Relaxed crystal structures

LaMoBO6 (P21), relaxed in r2SCAN:
{"group": "P2_1", "cell": {"a": 10.304, "b": 4.17, "c": 16.351, "beta": 98.59}, "sites": [["La", "2a", 0.0119, 0, 0.3132], ["La", "2a", 0.3222, 0.5372, 0.0199], ["La", "2a", 0.3451, 0.0624, 0.6469], ["Mo", "2a", 0.0252, 0.0883, 0.8802], ["Mo", "2a", 0.3079, 0.4696, 0.4541], ["Mo", "2a", 0.3597, 0.1133, 0.213], ["B", "2a", 0.0367, 0.9458, 0.539], ["B", "2a", 0.2958, 0.6166, 0.7942], ["B", "2a", 0.3691, 0.1163, 0.8722], ["O", "2a", 0.003, 0.6215, 0.5326], ["O", "2a", 0.0123, 1.0011, 0.77], ["O", "2a", 0.0314, 0.506, 0.8706], ["O", "2a", 0.1056, 0.0492, 0.6093], ["O", "2a", 0.114, 0.5036, 0.0735], ["O", "2a", 0.1559, 0.5548, 0.3898], ["O", "2a", 0.177, 0.999, 0.9442], ["O", "2a", 0.221, 0.0313, 0.2597], ["O", "2a", 0.2271, 0.5123, 0.724], ["O", "2a", 0.3016, 0.0518, 0.4641], ["O", "2a", 0.3209, 0.56, 0.564], ["O", "2a", 0.3288, 0.9409, 0.8008], ["O", "2a", 0.3357, 0.4407, 0.8657], ["O", "2a", 0.3471, 0.0254, 0.1029], ["O", "2a", 0.3667, 0.5315, 0.2035], ["O", "2a", 0.4381, 0.0162, 0.9428], ["O", "2a", 0.4465, 0.5501, 0.4071], ["O", "2a", 0.4886, 0.5257, 0.7226]]}

La6Cu7ScO14 (R-3), relaxed in r2SCAN:
{"group": "R-3", "cell": {"a": 9.94, "c": 16.914}, "sites": [["Cu", "3a", 0, 0, 0], ["Cu", "18f", 0.2902, 0.8427, 0.0004], ["Sc", "3b", 0, 0, 0.5], ["La", "18f", 0.2794, 0.8586, 0.5017], ["O", "6c", 0, 0, 0.1056], ["O", "18f", 0.2933, 0.836, 0.1065], ["O", "18f", 0.717, 0.1459, 0.1057]]}
